Relaxed structures from a DFT study of gaseous TaO(NH2)2; name: diamidooxotantalum

They can include metastable forms and fragments. An ion may have rearranged or come apart. Learned potentials proposed many of the starting structures.

The neutral form of TaO(NH2)2 (4 H, 2 N, 1 O and 1 Ta atoms, doublet), relaxed in ωB97X-D3(BJ):
8
pbc="F F F"
Ta -0.441 0.296 0.043
O -1.888 1.218 0.168
N 0.124 -0.622 1.721
H -0.386 -0.56 2.592
H 0.935 -1.21 1.858
N 0.398 0.287 -1.767
H 0.016 0.78 -2.563
H 1.242 -0.19 -2.052

The cation of TaO(NH2)2 (4 H, 2 N, 1 O and 1 Ta atoms, charge +1, singlet), relaxed in ωB97X-D3(BJ):
8
pbc="F F F"
Ta -0.88 -0.234 -0.133
O -1.787 1.152 0.172
N 0.074 -0.627 1.501
H -0.083 -0.124 2.369
H 0.911 -1.195 1.588
N 0.317 0.21 -1.583
H 0.268 1.087 -2.092
H 1.179 -0.27 -1.822

The anion of TaO(NH2)2 (4 H, 2 N, 1 O and 1 Ta atoms, charge -1, singlet), relaxed in ωB97X-D3(BJ):
8
pbc="F F F"
Ta -0.355 0.235 0.035
O -1.804 1.186 0.178
N 0.133 -0.637 1.801
H -0.422 -0.504 2.637
H 0.914 -1.239 2.008
N 0.386 0.295 -1.852
H -0.07 0.812 -2.593
H 1.217 -0.148 -2.213
